Relaxed structures from a DFT study of Co substituting for Al at the (112)[1-10] symmetric tilt grain boundary in θ-CuAl2

They can include metastable forms and reference structures, such as a clean host or a free molecule. Learned potentials proposed many of the starting structures, and made any amorphous part.

A periodic cell (92 Al and 46 Cu atoms), relaxed in r2SCAN with the first 26 atoms held:
138
Lattice="8.4873 4.8752 0 0 9.7504 0 0 0 24.1337" pbc="T T T"
Cu 2.206 10.492 0.028
Al 5.259 6.214 0.235
Cu 5.397 8.657 0.212
Al 5.373 11.349 0.301
Al 1.018 3.475 0.866
Al 1.043 8.431 1.056
Cu 7.33 7.245 1.544
Cu 3.241 7.186 1.645
Cu 7.439 12.091 1.563
Cu 3.236 2.311 1.651
Al 3.938 4.649 1.85
Al 6.684 4.675 1.794
Al 3.839 9.618 1.832
Al 6.823 9.653 1.849
Cu 1.075 7.252 22.241
Cu 5.279 7.357 22.188
Al 4.603 9.841 22.171
Cu 5.276 12.266 22.185
Cu 1.073 2.346 22.286
Al 7.438 8.477 22.813
Al 7.352 13.242 23.09
Al 3.236 3.047 23.456
Al 3.141 7.976 23.458
Al 8.261 5.855 23.911
Al 8.46 10.733 23.936
Cu 2.489 5.522 24.067
Al 1.083 1.107 2.405
Al 1.127 5.881 2.392
Al 5.317 7.294 3.086
Al 5.341 12.125 3.072
Cu 7.443 6.038 3.738
Al 2.416 3.535 3.827
Cu 3.22 6.002 3.816
Al 2.43 8.407 3.823
Al 8.246 8.425 3.78
Cu 3.212 10.895 3.839
Cu 7.485 10.93 3.792
Al 8.248 13.327 3.763
Al 5.332 4.728 4.458
Al 5.335 9.616 4.462
Al 1.081 1.225 5.209
Al 1.106 6.089 5.224
Cu 7.45 4.833 5.83
Al 6.673 7.288 5.833
Al 3.982 2.379 5.917
Cu 3.215 4.803 5.914
Al 3.97 7.244 5.902
Cu 3.212 9.688 5.909
Cu 7.453 9.714 5.852
Al 6.682 12.152 5.855
Al 1.089 3.564 6.53
Al 1.087 8.437 6.504
Al 5.336 4.888 7.298
Al 5.333 9.799 7.306
Al 8.221 6.131 7.842
Cu 7.456 8.529 7.93
Al 8.267 11.01 7.906
Cu 7.446 13.369 7.929
Cu 3.204 3.604 8.031
Al 2.457 6.067 8.002
Cu 3.23 8.48 7.995
Al 2.449 10.939 7.987
Al 5.338 7.229 8.605
Al 5.324 12.123 8.665
Al 1.075 8.46 9.246
Al 1.063 3.847 9.315
Al 6.728 4.972 9.84
Al 6.734 9.904 9.841
Al 3.892 4.799 10.086
Cu 3.217 7.263 10.147
Al 3.927 9.679 10.067
Cu 3.138 2.336 10.226
Cu 7.356 7.434 10.155
Al 0.918 1.231 10.312
Cu 7.405 12.286 10.251
Al 1.064 6.185 10.889
Al 5.365 6.674 11.399
Al 5.251 11.585 11.427
Al 0.327 8.85 11.843
Al 0.104 3.853 11.85
Cu 6.101 9.097 12.024
Cu 6.362 4.152 12.112
Cu 3.161 5.97 12.317
Al 3.221 3.477 12.407
Al 3.209 8.358 12.395
Al 2.299 10.725 12.585
Al 7.489 11.169 12.916
Al 7.553 6.258 13.069
Cu 1.158 7.384 13.616
Cu 1.077 2.666 13.722
Cu 5.289 7.473 13.727
Cu 5.317 12.357 13.745
Al 4.762 5.064 13.938
Al 4.62 9.99 13.913
Al 1.687 5.035 13.957
Al 7.388 8.797 14.47
Al 7.478 13.564 14.472
Al 3.18 2.487 15.162
Al 3.182 7.348 15.161
Al 0.396 1.25 15.721
Cu 1.079 8.567 15.812
Cu 1.032 3.72 15.903
Cu 5.314 3.755 15.916
Al 0.25 6.218 15.883
Al 6.149 6.255 15.929
Cu 5.284 8.635 15.895
Al 6.082 11.111 15.919
Al 3.153 9.899 16.51
Al 3.175 5.033 16.553
Al 7.396 8.547 17.303
Al 7.431 13.404 17.294
Al 1.797 7.352 17.943
Cu 1.037 9.788 17.9
Al 1.795 2.469 17.956
Cu 1.039 4.914 17.954
Cu 5.29 4.944 17.982
Al 4.512 7.378 17.966
Cu 5.268 9.824 17.983
Al 4.503 12.259 17.97
Al 7.415 6.19 18.583
Al 7.396 11.063 18.613
Al 3.141 9.726 19.349
Al 3.16 4.858 19.381
Cu 1.018 1.227 20.013
Al 0.212 3.607 20.004
Cu 1.015 6.112 20.023
Al 0.234 8.498 19.992
Al 6.057 3.68 20.058
Cu 5.279 6.152 20.057
Al 6.039 8.566 20.068
Cu 5.265 11.013 20.074
Al 3.133 2.5 20.692
Al 3.14 7.393 20.686
Al 7.395 5.94 21.377
Al 7.399 10.928 21.405
Al 1.73 4.747 21.916
Al 1.76 9.655 21.923
Al 4.549 4.926 22.077

A periodic cell (91 Al, 1 Co and 46 Cu atoms, net moment 1.3 μB), relaxed in r2SCAN with the first 26 atoms held:
138
Lattice="8.4873 4.8752 0 0 9.7504 0 0 0 24.1337" pbc="T T T"
Cu 2.206 10.492 0.028
Al 5.259 6.214 0.235
Cu 5.397 8.657 0.212
Al 5.373 11.349 0.301
Al 1.018 3.475 0.866
Al 1.043 8.431 1.056
Cu 7.33 7.245 1.544
Cu 3.241 7.186 1.645
Cu 7.439 12.091 1.563
Cu 3.236 2.311 1.651
Al 3.938 4.649 1.85
Al 6.684 4.675 1.794
Al 3.839 9.618 1.832
Al 6.823 9.653 1.849
Cu 1.075 7.252 22.241
Cu 5.279 7.357 22.188
Al 4.603 9.841 22.171
Cu 5.276 12.266 22.185
Cu 1.073 2.346 22.286
Al 7.438 8.477 22.813
Al 7.352 13.242 23.09
Al 3.236 3.047 23.456
Al 3.141 7.976 23.458
Al 8.261 5.855 23.911
Al 8.46 10.733 23.936
Cu 2.489 5.522 24.067
Al 1.085 1.115 2.411
Al 1.129 5.882 2.397
Al 5.323 7.286 3.093
Al 5.347 12.119 3.079
Cu 7.452 6.034 3.745
Al 2.422 3.526 3.829
Cu 3.228 5.996 3.822
Al 2.441 8.399 3.83
Al 8.249 8.42 3.793
Cu 3.223 10.887 3.834
Cu 7.493 10.918 3.809
Al 8.256 13.32 3.775
Al 5.351 4.725 4.463
Al 5.358 9.602 4.474
Al 1.097 1.216 5.225
Al 1.119 6.084 5.234
Cu 7.472 4.832 5.846
Al 4.011 2.365 5.898
Cu 3.229 4.786 5.911
Al 3.991 7.237 5.902
Al 6.711 7.266 5.874
Cu 3.241 9.679 5.901
Cu 7.48 9.694 5.886
Al 6.716 12.153 5.884
Al 1.107 8.44 6.544
Al 1.103 3.547 6.566
Al 5.357 4.885 7.297
Al 5.365 9.758 7.319
Al 8.248 6.111 7.927
Al 8.278 11.006 7.918
Cu 3.231 3.586 8.005
Al 2.462 6.036 7.984
Cu 3.229 8.467 7.986
Cu 7.488 8.485 7.983
Al 2.476 10.931 7.964
Cu 7.497 13.395 7.965
Al 5.353 7.216 8.64
Al 5.381 12.109 8.638
Al 1.109 3.357 9.392
Al 1.13 8.87 9.357
Al 6.722 4.961 9.878
Al 6.826 9.864 9.889
Al 3.941 9.659 10.04
Cu 3.248 2.285 10.106
Al 3.882 4.722 10.098
Cu 3.195 7.253 10.104
Cu 7.441 12.291 10.244
Cu 7.356 7.343 10.251
Al 1.04 6.068 10.492
Co 1.145 1.47 11.37
Al 5.262 6.621 11.405
Al 5.249 11.546 11.411
Al 0.182 3.847 11.839
Al 0.277 8.89 11.823
Cu 6.095 9.069 12.04
Cu 6.292 4.087 12.102
Cu 2.967 5.88 12.165
Al 3.196 8.348 12.327
Al 3.012 3.162 12.35
Al 7.531 6.269 12.834
Al 7.537 11.21 12.81
Cu 1.145 7.426 13.63
Cu 5.287 7.438 13.72
Cu 5.233 12.321 13.721
Cu 1.024 2.595 13.754
Al 4.609 5.018 13.825
Al 1.796 10.035 13.771
Al 4.553 9.972 13.882
Al 1.688 5.02 13.96
Al 7.361 8.781 14.428
Al 7.391 13.595 14.423
Al 3.152 2.532 15.167
Al 3.166 7.372 15.15
Al 0.213 1.319 15.839
Al 0.216 6.248 15.843
Cu 1.029 8.64 15.781
Cu 0.983 3.732 15.888
Cu 5.261 3.769 15.876
Al 6.02 6.229 15.874
Cu 5.261 8.641 15.876
Al 6.042 11.114 15.878
Al 3.136 5.051 16.532
Al 3.136 9.911 16.514
Al 7.359 8.554 17.288
Al 7.386 13.433 17.256
Al 1.779 2.484 17.939
Cu 1.009 4.94 17.931
Al 1.771 7.372 17.916
Cu 1.012 9.801 17.902
Cu 5.25 4.947 17.966
Al 4.487 7.392 17.958
Cu 5.257 9.838 17.971
Al 4.489 12.266 17.955
Al 7.38 6.197 18.58
Al 7.381 11.086 18.589
Al 3.128 9.735 19.346
Al 3.132 4.859 19.367
Cu 1.001 1.24 20.009
Al 0.2 3.622 19.99
Al 6.037 3.687 20.046
Cu 1.003 6.124 20.012
Cu 5.256 6.155 20.049
Al 0.216 8.508 19.986
Al 6.026 8.572 20.061
Cu 5.258 11.018 20.069
Al 3.125 2.505 20.688
Al 3.131 7.399 20.681
Al 7.382 5.94 21.374
Al 7.397 10.927 21.398
Al 1.723 4.751 21.91
Al 1.757 9.658 21.918
Al 4.544 4.928 22.076

A periodic cell (91 Al, 1 Co and 46 Cu atoms), relaxed in r2SCAN with the first 26 atoms held:
138
Lattice="8.4873 4.8752 0 0 9.7504 0 0 0 24.1337" pbc="T T T"
Cu 2.206 10.492 0.028
Al 5.259 6.214 0.235
Cu 5.397 8.657 0.212
Al 5.373 11.349 0.301
Al 1.018 3.475 0.866
Al 1.043 8.431 1.056
Cu 7.33 7.245 1.544
Cu 3.241 7.186 1.645
Cu 7.439 12.091 1.563
Cu 3.236 2.311 1.651
Al 3.938 4.649 1.85
Al 6.684 4.675 1.794
Al 3.839 9.618 1.832
Al 6.823 9.653 1.849
Cu 1.075 7.252 22.241
Cu 5.279 7.357 22.188
Al 4.603 9.841 22.171
Cu 5.276 12.266 22.185
Cu 1.073 2.346 22.286
Al 7.438 8.477 22.813
Al 7.352 13.242 23.09
Al 3.236 3.047 23.456
Al 3.141 7.976 23.458
Al 8.261 5.855 23.911
Al 8.46 10.733 23.936
Cu 2.489 5.522 24.067
Al 1.082 1.113 2.411
Al 1.128 5.888 2.399
Al 5.32 7.302 3.098
Al 5.345 12.138 3.079
Cu 7.447 6.049 3.747
Al 2.418 3.55 3.838
Cu 3.226 6.016 3.812
Al 2.436 8.419 3.832
Al 8.248 8.436 3.8
Cu 3.217 10.91 3.832
Cu 7.486 10.937 3.804
Al 8.248 13.337 3.776
Al 5.342 4.747 4.471
Al 5.346 9.628 4.48
Al 1.088 1.249 5.229
Al 1.109 6.122 5.237
Al 3.983 2.411 5.905
Cu 3.216 4.85 5.914
Cu 7.467 4.86 5.855
Al 3.981 7.275 5.909
Al 6.703 7.301 5.873
Cu 3.217 9.716 5.901
Cu 7.472 9.734 5.878
Al 6.701 12.171 5.88
Al 1.087 3.608 6.583
Al 1.1 8.463 6.55
Al 5.346 4.935 7.302
Al 5.346 9.807 7.314
Al 8.274 6.158 7.924
Cu 7.482 13.402 7.95
Cu 3.2 3.671 8.001
Al 2.415 6.117 8.018
Cu 3.221 8.538 7.996
Cu 7.452 8.569 7.98
Al 2.457 10.986 7.97
Al 8.19 10.993 8.03
Al 5.36 7.296 8.613
Al 5.328 12.163 8.584
Al 1.065 3.804 9.446
Al 1.098 8.695 9.358
Al 6.742 5.019 9.829
Cu 3.141 2.466 10.091
Al 3.963 4.898 10.062
Cu 3.254 7.317 10.114
Cu 7.537 7.335 10.096
Al 6.753 9.742 10.13
Al 3.872 9.795 10.087
Cu 7.371 12.242 10.179
Al 1.065 6.187 10.803
Al 1.121 1.383 11.095
Al 5.423 6.976 11.342
Al 5.229 11.67 11.304
Al 0.015 8.773 11.822
Cu 6.008 4.271 11.971
Cu 7.57 8.55 12.245
Al 3.148 3.54 12.3
Al 3.073 8.494 12.252
Cu 3.109 6.057 12.356
Co 3.207 10.937 12.39
Al 7.4 11.075 12.804
Al 7.391 6.147 13.131
Cu 1.052 2.498 13.521
Al 1.218 4.926 13.529
Cu 1.073 7.391 13.551
Cu 5.261 7.452 13.698
Cu 5.257 12.289 13.653
Al 1.617 9.901 13.839
Al 4.743 9.881 13.807
Al 4.655 5.035 13.964
Al 7.367 13.449 14.448
Al 7.359 8.702 14.621
Al 3.137 2.372 14.975
Al 3.135 7.291 15.08
Al 0.245 1.308 15.838
Cu 1.077 3.692 15.777
Al 0.295 6.148 15.799
Cu 1.028 8.556 15.805
Cu 5.25 3.665 15.881
Al 6.07 6.203 15.909
Cu 5.222 8.6 15.889
Al 6.079 11.059 15.902
Al 3.15 4.984 16.495
Al 3.138 9.889 16.518
Al 7.399 8.512 17.322
Al 7.388 13.382 17.27
Al 1.789 2.447 17.911
Cu 1.036 4.88 17.904
Al 1.768 7.325 17.91
Cu 1.016 9.763 17.902
Cu 5.261 4.908 17.953
Al 4.486 7.349 17.965
Cu 5.266 9.789 17.986
Al 4.499 12.221 17.971
Al 7.388 6.158 18.581
Al 7.398 11.039 18.588
Al 3.133 9.716 19.347
Al 3.146 4.838 19.354
Cu 1.01 1.215 20.008
Al 0.219 3.596 19.983
Al 6.048 3.664 20.042
Cu 1.016 6.092 20
Al 0.225 8.478 19.985
Cu 5.265 6.129 20.05
Al 6.036 8.546 20.067
Cu 5.266 10.996 20.073
Al 3.13 2.485 20.687
Al 3.135 7.375 20.682
Al 7.388 5.944 21.372
Al 7.405 10.934 21.393
Al 1.73 4.746 21.907
Al 1.749 9.651 21.923
Al 4.56 4.92 22.08

A periodic cell (92 Al and 46 Cu atoms), relaxed in r2SCAN with the first 26 atoms held:
138
Lattice="8.4873 4.8752 0 0 9.7504 0 0 0 24.1337" pbc="T T T"
Cu 2.206 10.492 0.028
Al 5.259 6.214 0.235
Cu 5.397 8.657 0.212
Al 5.373 11.349 0.301
Al 1.018 3.475 0.866
Al 1.043 8.431 1.056
Cu 7.33 7.245 1.544
Cu 3.241 7.186 1.645
Cu 7.439 12.091 1.563
Cu 3.236 2.311 1.651
Al 3.938 4.649 1.85
Al 6.684 4.675 1.794
Al 3.839 9.618 1.832
Al 6.823 9.653 1.849
Cu 1.075 7.252 22.241
Cu 5.279 7.357 22.188
Al 4.603 9.841 22.171
Cu 5.276 12.266 22.185
Cu 1.073 2.346 22.286
Al 7.438 8.477 22.813
Al 7.352 13.242 23.09
Al 3.236 3.047 23.456
Al 3.141 7.976 23.458
Al 8.261 5.855 23.911
Al 8.46 10.733 23.936
Cu 2.489 5.522 24.067
Al 1.076 1.105 2.404
Al 1.118 5.885 2.392
Al 5.316 7.297 3.086
Al 5.339 12.131 3.072
Cu 7.439 6.043 3.745
Al 2.402 3.541 3.817
Cu 3.211 6.007 3.803
Al 2.422 8.412 3.81
Al 8.234 8.431 3.798
Cu 3.205 10.907 3.824
Cu 7.475 10.93 3.799
Al 8.241 13.331 3.766
Al 5.329 4.737 4.455
Al 5.332 9.618 4.465
Al 1.073 1.243 5.21
Al 1.089 6.093 5.226
Cu 7.446 4.846 5.844
Al 3.984 2.397 5.883
Cu 3.196 4.821 5.89
Al 3.963 7.254 5.884
Al 6.667 7.298 5.852
Cu 3.199 9.696 5.879
Cu 7.447 9.719 5.875
Al 6.69 12.155 5.867
Al 1.073 8.437 6.48
Al 1.058 3.586 6.569
Al 5.323 4.905 7.285
Al 5.328 9.793 7.291
Al 8.178 6.128 7.879
Al 2.444 10.956 7.916
Cu 7.441 13.375 7.939
Cu 3.17 3.635 7.976
Al 2.396 6.077 7.973
Cu 3.212 8.488 7.965
Cu 7.428 8.547 7.987
Al 8.169 10.969 8.012
Al 5.339 7.251 8.591
Al 5.323 12.136 8.577
Al 1.083 8.401 9.21
Al 1.031 3.826 9.429
Al 6.674 4.919 9.893
Al 4.07 9.698 9.946
Al 3.894 4.874 10.007
Cu 3.169 2.43 10.109
Cu 3.204 7.284 10.124
Cu 7.414 7.324 10.149
Al 0.983 1.19 10.245
Al 6.823 9.758 10.157
Cu 7.463 12.242 10.229
Al 1.083 6.08 10.935
Al 5.329 6.817 11.317
Al 5.31 11.682 11.3
Al 0.459 8.833 11.765
Cu 8.374 8.8 11.946
Al 2.836 10.904 12.146
Cu 6.559 3.974 12.163
Al 3.203 3.631 12.344
Al 3.238 8.387 12.34
Cu 3.177 6.03 12.451
Al 7.579 6.299 12.677
Al 7.477 11.094 12.906
Cu 1.18 2.445 13.621
Cu 1.182 7.404 13.632
Al 1.37 4.954 13.715
Cu 5.281 7.432 13.666
Cu 5.283 12.265 13.684
Al 4.967 5.012 13.795
Al 4.812 9.884 13.824
Al 1.814 9.829 14.158
Al 7.434 8.591 14.401
Al 7.475 13.557 14.507
Al 3.208 2.435 15.184
Al 3.209 7.278 15.176
Cu 1.076 3.696 15.822
Al 0.218 1.325 15.905
Cu 5.293 3.721 15.876
Al 0.275 6.146 15.869
Al 6.065 6.195 15.925
Cu 1.03 8.501 15.92
Cu 5.316 8.586 15.864
Al 6.105 11.08 15.907
Al 3.173 4.978 16.552
Al 3.192 9.838 16.57
Al 7.422 8.527 17.265
Al 7.392 13.384 17.33
Al 1.804 2.453 17.946
Cu 1.046 4.88 17.941
Cu 1.042 9.773 17.947
Cu 5.282 4.914 17.986
Al 1.814 7.315 17.971
Al 4.522 7.354 17.963
Cu 5.29 9.789 17.972
Al 4.522 12.236 17.963
Al 7.404 6.183 18.593
Al 7.408 11.033 18.605
Al 3.161 4.846 19.378
Al 3.155 9.71 19.379
Cu 1.023 1.224 20.027
Al 0.221 3.599 19.995
Cu 1.015 6.094 20.023
Al 0.232 8.482 20.013
Al 6.056 3.669 20.06
Cu 5.282 6.142 20.061
Al 6.044 8.556 20.071
Cu 5.27 11 20.067
Al 3.141 2.49 20.695
Al 3.142 7.376 20.695
Al 7.395 5.941 21.38
Al 7.397 10.931 21.401
Al 1.728 4.743 21.918
Al 1.754 9.652 21.934
Al 4.554 4.923 22.079

A periodic cell (91 Al, 1 Co and 46 Cu atoms), relaxed in r2SCAN with the first 26 atoms held:
138
Lattice="8.4873 4.8752 0 0 9.7504 0 0 0 24.1337" pbc="T T T"
Cu 2.206 10.492 0.028
Al 5.259 6.214 0.235
Cu 5.397 8.657 0.212
Al 5.373 11.349 0.301
Al 1.018 3.475 0.866
Al 1.043 8.431 1.056
Cu 7.33 7.245 1.544
Cu 3.241 7.186 1.645
Cu 7.439 12.091 1.563
Cu 3.236 2.311 1.651
Al 3.938 4.649 1.85
Al 6.684 4.675 1.794
Al 3.839 9.618 1.832
Al 6.823 9.653 1.849
Cu 1.075 7.252 22.241
Cu 5.279 7.357 22.188
Al 4.603 9.841 22.171
Cu 5.276 12.266 22.185
Cu 1.073 2.346 22.286
Al 7.438 8.477 22.813
Al 7.352 13.242 23.09
Al 3.236 3.047 23.456
Al 3.141 7.976 23.458
Al 8.261 5.855 23.911
Al 8.46 10.733 23.936
Cu 2.489 5.522 24.067
Al 1.088 1.111 2.412
Al 1.135 5.883 2.396
Al 5.324 7.292 3.1
Al 5.348 12.125 3.079
Cu 7.454 6.033 3.749
Al 2.426 3.533 3.829
Cu 3.233 6.005 3.815
Al 2.449 8.406 3.837
Al 8.253 8.421 3.789
Cu 3.226 10.889 3.842
Cu 7.498 10.927 3.801
Al 8.262 13.326 3.776
Al 5.355 4.732 4.469
Al 5.362 9.615 4.476
Al 1.106 1.212 5.228
Al 1.126 6.1 5.235
Al 3.996 2.384 5.895
Cu 3.237 4.817 5.909
Cu 7.484 4.832 5.855
Al 3.994 7.252 5.908
Al 6.715 7.276 5.871
Cu 3.238 9.69 5.923
Cu 7.492 9.711 5.871
Al 6.716 12.15 5.892
Al 1.118 3.562 6.54
Al 1.129 8.444 6.566
Al 5.379 4.903 7.298
Al 5.369 9.784 7.287
Al 8.304 6.147 7.911
Cu 3.239 3.609 7.992
Al 2.449 6.091 7.987
Cu 3.262 8.518 8.025
Cu 7.493 8.517 7.963
Al 2.506 10.945 8.036
Al 8.27 11.007 7.966
Cu 7.518 13.398 7.968
Al 5.359 7.259 8.615
Al 5.361 12.122 8.626
Al 1.124 3.801 9.34
Al 1.157 8.716 9.384
Al 6.82 5.046 9.851
Al 6.71 9.839 9.858
Al 4.028 4.883 9.961
Cu 3.214 2.458 10.129
Cu 3.201 7.241 10.079
Cu 7.489 7.404 10.216
Cu 7.377 12.259 10.197
Al 1.101 6.272 10.951
Al 1.206 1.325 11.084
Al 5.293 6.806 11.356
Al 3.601 9.182 11.416
Al 5.211 11.437 11.376
Al 0.185 3.944 11.84
Cu 5.98 4.193 11.915
Al 0.007 8.768 11.855
Cu 6.242 9.047 12.078
Al 3.2 3.705 12.228
Cu 3.102 6.638 12.51
Co 3.153 11.173 12.544
Al 7.43 6.266 12.943
Al 7.406 11.138 12.994
Cu 1.083 2.554 13.597
Cu 0.974 7.423 13.648
Cu 5.283 7.471 13.728
Al 1.725 9.81 13.721
Cu 5.24 12.37 13.672
Al 1.705 5.093 13.884
Al 4.626 5.134 13.9
Al 4.608 9.916 13.861
Al 7.391 8.692 14.449
Al 7.341 13.603 14.441
Al 3.143 2.449 14.98
Al 3.127 7.395 15.067
Al 0.274 1.324 15.786
Cu 1.033 3.726 15.814
Al 0.199 6.221 15.843
Cu 1.019 8.632 15.808
Cu 5.234 3.768 15.867
Al 6.079 6.256 15.899
Cu 5.235 8.655 15.883
Al 6.015 11.126 15.878
Al 3.131 5.062 16.488
Al 3.127 9.938 16.537
Al 7.381 8.56 17.26
Al 7.367 13.433 17.263
Al 1.778 2.48 17.911
Cu 1.015 4.926 17.9
Al 1.769 7.368 17.908
Cu 0.998 9.799 17.912
Cu 5.247 4.956 17.953
Al 4.486 7.394 17.956
Cu 5.257 9.832 17.978
Al 4.481 12.27 17.955
Al 7.38 6.21 18.57
Al 7.381 11.076 18.582
Al 3.124 9.737 19.348
Al 3.132 4.859 19.351
Cu 1.002 1.242 20.009
Al 0.206 3.623 19.974
Al 6.034 3.687 20.039
Cu 1.006 6.114 20
Cu 5.257 6.152 20.048
Al 0.215 8.502 19.99
Al 6.027 8.569 20.062
Cu 5.255 11.017 20.07
Al 3.125 2.508 20.687
Al 3.13 7.393 20.679
Al 7.383 5.942 21.371
Al 7.398 10.929 21.392
Al 1.724 4.75 21.906
Al 1.753 9.659 21.919
Al 4.546 4.928 22.077

A periodic cell (92 Al and 46 Cu atoms), relaxed in r2SCAN with the first 26 atoms held:
138
Lattice="8.4873 4.8752 0 0 9.7504 0 0 0 24.1337" pbc="T T T"
Cu 2.206 10.492 0.028
Al 5.259 6.214 0.235
Cu 5.397 8.657 0.212
Al 5.373 11.349 0.301
Al 1.018 3.475 0.866
Al 1.043 8.431 1.056
Cu 7.33 7.245 1.544
Cu 3.241 7.186 1.645
Cu 7.439 12.091 1.563
Cu 3.236 2.311 1.651
Al 3.938 4.649 1.85
Al 6.684 4.675 1.794
Al 3.839 9.618 1.832
Al 6.823 9.653 1.849
Cu 1.075 7.252 22.241
Cu 5.279 7.357 22.188
Al 4.603 9.841 22.171
Cu 5.276 12.266 22.185
Cu 1.073 2.346 22.286
Al 7.438 8.477 22.813
Al 7.352 13.242 23.09
Al 3.236 3.047 23.456
Al 3.141 7.976 23.458
Al 8.261 5.855 23.911
Al 8.46 10.733 23.936
Cu 2.489 5.522 24.067
Al 1.084 1.103 2.403
Al 1.127 5.881 2.382
Al 5.324 7.295 3.087
Al 5.345 12.119 3.068
Cu 7.454 6.032 3.742
Al 2.414 3.527 3.804
Cu 3.227 6.01 3.792
Al 2.44 8.407 3.822
Al 8.25 8.419 3.779
Cu 3.218 10.886 3.833
Cu 7.491 10.926 3.789
Al 8.262 13.321 3.761
Al 5.357 4.729 4.428
Al 5.35 9.614 4.47
Al 1.103 1.207 5.211
Al 1.114 6.089 5.203
Cu 7.493 4.819 5.839
Al 6.709 7.274 5.848
Al 4.008 2.372 5.855
Cu 3.241 4.81 5.851
Al 4 7.25 5.876
Cu 3.232 9.679 5.909
Cu 7.468 9.701 5.852
Al 6.71 12.146 5.868
Al 1.097 3.557 6.492
Al 1.134 8.429 6.521
Al 5.406 4.897 7.212
Al 5.359 9.779 7.301
Cu 3.205 3.571 7.885
Al 2.43 6.103 7.896
Al 8.299 6.134 7.863
Cu 7.48 8.514 7.949
Al 8.266 11 7.894
Cu 3.283 8.48 8.007
Al 2.555 10.911 8.033
Cu 7.517 13.37 7.955
Al 5.371 7.244 8.622
Al 5.373 12.109 8.612
Al 1.13 3.939 9.279
Al 1.176 8.486 9.3
Al 4.169 4.915 9.608
Al 6.921 4.974 9.898
Al 6.888 9.851 9.906
Cu 3.215 2.577 10.132
Cu 3.22 7.162 10.098
Cu 7.421 7.402 10.189
Cu 7.46 12.258 10.252
Al 1.078 1.258 10.397
Al 1.122 6.199 11.07
Al 5.281 11.416 11.309
Al 5.325 6.588 11.401
Al 3.744 8.939 11.641
Al 0.278 3.74 11.847
Al 0.282 8.83 11.84
Al 3.625 4.145 11.984
Cu 6.296 4.138 12.112
Cu 6.279 9.02 12.089
Al 2.894 1.678 12.406
Cu 3.139 6.596 12.597
Al 7.412 11.134 12.984
Al 7.452 6.24 13.091
Cu 1.013 7.367 13.672
Cu 5.265 7.509 13.735
Cu 5.15 12.357 13.659
Cu 1.046 2.476 13.777
Al 1.745 4.975 13.835
Al 1.773 9.742 13.935
Al 4.628 9.951 13.945
Al 4.72 5.152 14.01
Al 7.388 8.731 14.483
Al 7.375 13.523 14.495
Al 3.148 7.374 15.128
Al 3.152 2.472 15.228
Al 0.234 6.175 15.845
Al 0.257 1.296 15.883
Cu 1.039 3.738 15.859
Cu 5.258 3.751 15.905
Cu 1.002 8.555 15.882
Cu 5.271 8.641 15.926
Al 6.054 11.125 15.921
Al 6.103 6.273 15.969
Al 3.148 5.061 16.551
Al 3.132 9.878 16.551
Al 7.389 8.556 17.309
Al 7.37 13.412 17.314
Cu 1.022 4.917 17.94
Cu 1.017 9.781 17.946
Al 1.786 2.474 17.957
Cu 5.261 4.952 17.99
Al 1.781 7.345 17.951
Al 4.486 7.388 17.986
Cu 5.253 9.833 17.997
Al 4.487 12.272 17.984
Al 7.394 6.2 18.607
Al 7.386 11.066 18.611
Al 3.143 4.86 19.385
Al 3.132 9.726 19.382
Cu 1.01 1.236 20.027
Al 0.207 3.615 20
Cu 1.004 6.111 20.021
Al 0.216 8.496 20.017
Al 6.042 3.685 20.062
Cu 5.269 6.155 20.067
Al 6.034 8.571 20.077
Cu 5.256 11.016 20.079
Al 3.128 2.508 20.699
Al 3.132 7.388 20.695
Al 7.386 5.934 21.388
Al 7.393 10.925 21.406
Al 1.726 4.747 21.917
Al 1.754 9.655 21.931
Al 4.542 4.927 22.084
